Relaxed structures: LaNiRuGe2

Films of LaNiRuGe2 with (100) faces were cut to different thicknesses. Each has the bulk's composition, and bare surfaces. The in-plane lattice was held at the bulk's, and all atoms relaxed.

LaNiRuGe2 (I-4m2), relaxed in r2SCAN+rVV10:
{"group": "I-4m2", "cell": {"a": 4.086, "c": 10.712}, "sites": [["Ge", "4e", 0, 0, 0.3694], ["La", "2a", 0, 0, 0], ["Ni", "2d", 0, 0.5, 0.75], ["Ru", "2c", 0, 0.5, 0.25]]}

The (100) surface of LaNiRuGe2 (I-4m2), 6.1 Å film, relaxed in r2SCAN:
15
Lattice="10.7773 0 0 0 4.0981 0 0 0 17.0662" pbc="T T F"
La 6.076 2.049 6.204
Ge 9.264 2.049 6.302
Ge 1.422 2.049 6.448
Ru 8.067 0 6.681
Ni 2.363 0 6.868
Ge 4.014 0 8.533
Ge 6.577 0 8.533
La 10.63 0 8.533
Ru 2.683 2.049 8.533
Ni 7.933 2.049 8.533
Ni 2.363 0 10.198
Ru 8.067 0 10.385
Ge 1.422 2.049 10.619
Ge 9.264 2.049 10.764
La 6.076 2.049 10.862

The (100) surface of LaNiRuGe2 (I-4m2), 6.1 Å film, relaxed in PBEsol:
15
Lattice="10.6465 0 0 0 4.0662 0 0 0 17.0662" pbc="T T F"
La 5.981 2.033 6.26
Ge 9.199 2.033 6.305
Ge 1.353 2.033 6.445
Ru 7.986 0 6.689
Ni 2.33 0 6.868
Ge 3.969 0 8.533
Ge 6.5 0 8.533
La 10.515 0 8.533
Ru 2.624 2.033 8.533
Ni 7.866 2.033 8.533
Ni 2.33 0 10.198
Ru 7.986 0 10.377
Ge 1.353 2.033 10.621
La 5.981 2.033 10.806
Ge 9.199 2.033 10.761

The (100) surface of LaNiRuGe2 (I-4m2), 6.1 Å film, relaxed in r2SCAN+rVV10:
15
Lattice="10.7125 0 0 0 4.0859 0 0 0 17.0662" pbc="T T F"
La 5.973 2.043 6.246
Ge 9.212 2.043 6.292
Ge 1.416 2.043 6.447
Ru 8.02 0 6.673
Ni 2.373 0 6.864
Ge 4.009 0 8.533
Ge 6.558 0 8.533
La 10.57 0 8.533
Ru 2.673 2.043 8.533
Ni 7.9 2.043 8.533
Ni 2.373 0 10.202
Ru 8.02 0 10.393
Ge 1.416 2.043 10.619
La 5.973 2.043 10.82
Ge 9.212 2.043 10.774

The (100) surface of LaNiRuGe2 (I-4m2), 8.1 Å film, relaxed in r2SCAN:
20
Lattice="10.7773 0 0 0 4.0981 0 0 0 19.0994" pbc="T T F"
Ge 2.147 2.049 6.272
La 5.599 2.049 6.33
Ge 8.796 2.049 6.276
Ru 7.655 0 6.746
Ni 2.968 0 6.808
La 10.696 0 7.902
Ru 2.879 2.049 8.56
Ni 7.831 2.049 8.599
Ge 4.098 0 8.85
Ge 6.606 0 8.864
Ge 1.217 2.049 10.236
Ge 9.487 2.049 10.25
Ni 2.443 0 10.5
Ru 8.268 0 10.539
La 5.308 2.049 11.197
Ni 8.357 2.049 12.291
Ru 2.266 2.049 12.353
La 0.21 0 12.769
Ge 3.408 0 12.824
Ge 7.536 0 12.828

The (100) surface of LaNiRuGe2 (I-4m2), 8.1 Å film, relaxed in PBEsol:
20
Lattice="10.6465 0 0 0 4.0662 0 0 0 19.0994" pbc="T T F"
Ge 1.99 2.033 6.295
Ge 8.771 2.033 6.275
La 5.51 2.033 6.421
Ru 7.621 0 6.741
Ni 2.886 0 6.812
La 10.585 0 7.982
Ru 2.826 2.033 8.558
Ni 7.774 2.033 8.585
Ge 4.058 0 8.825
Ge 6.534 0 8.836
Ge 1.211 2.033 10.263
Ge 9.381 2.033 10.275
Ni 2.451 0 10.514
Ru 8.149 0 10.542
La 5.261 2.033 11.118
Ni 8.209 2.033 12.288
Ru 2.298 2.033 12.358
La 0.187 0 12.678
Ge 3.448 0 12.824
Ge 7.313 0 12.804

The (100) surface of LaNiRuGe2 (I-4m2), 8.1 Å film, relaxed in r2SCAN+rVV10:
20
Lattice="10.7125 0 0 0 4.0859 0 0 0 19.0994" pbc="T T F"
Ge 2.105 2.043 6.275
La 5.552 2.043 6.342
Ge 8.766 2.043 6.273
Ru 7.623 0 6.742
Ni 2.941 0 6.809
La 10.639 0 7.925
Ru 2.854 2.043 8.56
Ni 7.795 2.043 8.593
Ge 4.075 0 8.844
Ge 6.568 0 8.852
Ge 1.212 2.043 10.247
Ge 9.432 2.043 10.255
Ni 2.438 0 10.506
Ru 8.211 0 10.54
La 5.283 2.043 11.174
Ni 8.298 2.043 12.29
Ru 2.267 2.043 12.358
La 0.195 0 12.758
Ge 3.409 0 12.826
Ge 7.461 0 12.824

The (100) surface of LaNiRuGe2 (I-4m2), 10.2 Å film, relaxed in r2SCAN:
25
Lattice="10.7773 0 0 0 4.0981 0 0 0 21.1325" pbc="T T F"
La 6.085 2.049 6.263
Ge 9.208 2.049 6.252
Ge 1.511 2.049 6.356
Ru 8.035 0 6.707
Ni 2.394 0 6.794
La 10.705 0 8.302
Ge 3.957 0 8.503
Ru 2.68 2.049 8.523
Ni 8.02 2.049 8.61
Ge 6.712 0 8.675
Ni 2.653 0 10.566
Ru 8.154 0 10.566
Ge 1.375 2.049 10.566
La 5.258 2.049 10.566
Ge 9.438 2.049 10.566
Ge 6.712 0 12.458
Ni 8.02 2.049 12.523
Ge 3.957 0 12.629
Ru 2.68 2.049 12.609
La 10.705 0 12.83
Ni 2.394 0 14.339
Ru 8.035 0 14.426
Ge 1.511 2.049 14.777
La 6.085 2.049 14.869
Ge 9.208 2.049 14.881

The (100) surface of LaNiRuGe2 (I-4m2), 10.2 Å film, relaxed in PBEsol:
25
Lattice="10.6465 0 0 0 4.0662 0 0 0 21.1325" pbc="T T F"
La 6.011 2.033 6.326
Ge 9.155 2.033 6.291
Ge 1.402 2.033 6.383
Ru 7.959 0 6.748
Ni 2.35 0 6.809
La 10.581 0 8.357
Ge 3.935 0 8.498
Ru 2.642 2.033 8.519
Ni 7.929 2.033 8.627
Ge 6.608 0 8.696
Ni 2.632 0 10.566
Ru 8.063 0 10.566
Ge 1.359 2.033 10.566
La 5.178 2.033 10.566
Ge 9.353 2.033 10.566
Ge 6.608 0 12.437
Ni 7.929 2.033 12.506
Ge 3.935 0 12.634
Ru 2.642 2.033 12.613
La 10.581 0 12.776
Ni 2.35 0 14.323
Ru 7.959 0 14.384
Ge 1.402 2.033 14.749
La 6.011 2.033 14.806
Ge 9.155 2.033 14.842

The (100) surface of LaNiRuGe2 (I-4m2), 10.2 Å film, relaxed in r2SCAN+rVV10:
25
Lattice="10.7125 0 0 0 4.0859 0 0 0 21.1325" pbc="T T F"
La 6.01 2.043 6.289
Ge 9.155 2.043 6.252
Ge 1.498 2.043 6.356
Ru 7.985 0 6.713
Ni 2.398 0 6.792
La 10.643 0 8.311
Ge 3.946 0 8.508
Ru 2.665 2.043 8.524
Ni 7.975 2.043 8.614
Ge 6.668 0 8.678
Ni 2.64 0 10.566
Ru 8.107 0 10.566
Ge 1.364 2.043 10.566
La 5.23 2.043 10.566
Ge 9.392 2.043 10.566
Ge 6.668 0 12.454
Ni 7.975 2.043 12.519
Ge 3.946 0 12.625
Ru 2.665 2.043 12.608
La 10.643 0 12.821
Ni 2.398 0 14.34
Ru 7.985 0 14.42
Ge 1.498 2.043 14.776
La 6.01 2.043 14.844
Ge 9.155 2.043 14.88

The (100) surface of LaNiRuGe2 (I-4m2), 12.2 Å film, relaxed in r2SCAN:
30
Lattice="10.7773 0 0 0 4.0981 0 0 0 23.1656" pbc="T T F"
Ge 9.17 2.049 6.227
Ge 1.555 2.049 6.334
La 6.041 2.049 6.276
Ru 8.013 0 6.698
Ni 2.438 0 6.788
La 10.689 0 8.229
Ge 4.006 0 8.508
Ru 2.734 2.049 8.493
Ni 7.989 2.049 8.602
Ge 6.708 0 8.678
Ge 1.405 2.049 10.49
Ge 9.364 2.049 10.538
Ni 2.685 0 10.556
Ru 8.09 0 10.627
La 5.334 2.049 10.605
Ru 2.701 2.049 12.539
Ge 3.976 0 12.628
La 10.723 0 12.56
Ni 8.073 2.049 12.61
Ge 6.793 0 12.676
Ge 1.319 2.049 14.487
Ni 2.601 0 14.564
Ru 8.122 0 14.672
Ge 9.395 2.049 14.658
La 5.3 2.049 14.937
Ni 7.826 2.049 16.378
Ru 2.624 2.049 16.468
Ge 6.944 0 16.832
La 0.652 0 16.89
Ge 3.781 0 16.938

The (100) surface of LaNiRuGe2 (I-4m2), 12.2 Å film, relaxed in PBEsol:
30
Lattice="10.6465 0 0 0 4.0662 0 0 0 23.1656" pbc="T T F"
La 5.993 2.033 6.344
Ge 9.137 2.033 6.273
Ge 1.412 2.033 6.383
Ru 7.958 0 6.747
Ni 2.365 0 6.815
La 10.555 0 8.316
Ge 3.975 0 8.497
Ru 2.683 2.033 8.496
Ni 7.914 2.033 8.634
Ge 6.622 0 8.704
Ni 2.652 0 10.546
Ge 1.362 2.033 10.494
Ru 7.997 0 10.647
La 5.266 2.033 10.594
Ge 9.282 2.033 10.567
Ru 2.674 2.033 12.518
Ge 3.958 0 12.598
La 10.589 0 12.572
Ni 7.976 2.033 12.62
Ge 6.685 0 12.672
Ni 2.59 0 14.531
Ge 1.299 2.033 14.461
Ru 8.006 0 14.669
Ge 9.299 2.033 14.668
La 5.232 2.033 14.85
Ru 2.634 2.033 16.419
Ni 7.688 2.033 16.35
La 0.67 0 16.821
Ge 6.735 0 16.783
Ge 3.814 0 16.892

The (100) surface of LaNiRuGe2 (I-4m2), 12.2 Å film, relaxed in r2SCAN+rVV10:
30
Lattice="10.7125 0 0 0 4.0859 0 0 0 23.1656" pbc="T T F"
Ge 9.113 2.043 6.229
Ge 1.55 2.043 6.338
La 5.962 2.043 6.302
Ru 7.961 0 6.706
Ni 2.447 0 6.791
La 10.626 0 8.239
Ge 3.993 0 8.522
Ru 2.718 2.043 8.5
Ni 7.943 2.043 8.609
Ge 6.664 0 8.685
Ge 1.387 2.043 10.491
Ge 9.319 2.043 10.536
Ni 2.669 0 10.56
Ru 8.042 0 10.63
La 5.305 2.043 10.611
Ru 2.686 2.043 12.535
Ge 3.963 0 12.629
La 10.661 0 12.554
Ni 8.025 2.043 12.606
Ge 6.743 0 12.675
Ge 1.308 2.043 14.48
Ni 2.587 0 14.557
Ge 9.35 2.043 14.644
Ru 8.074 0 14.665
La 5.27 2.043 14.927
Ni 7.803 2.043 16.375
Ru 2.605 2.043 16.46
Ge 6.906 0 16.827
La 0.606 0 16.864
Ge 3.756 0 16.936
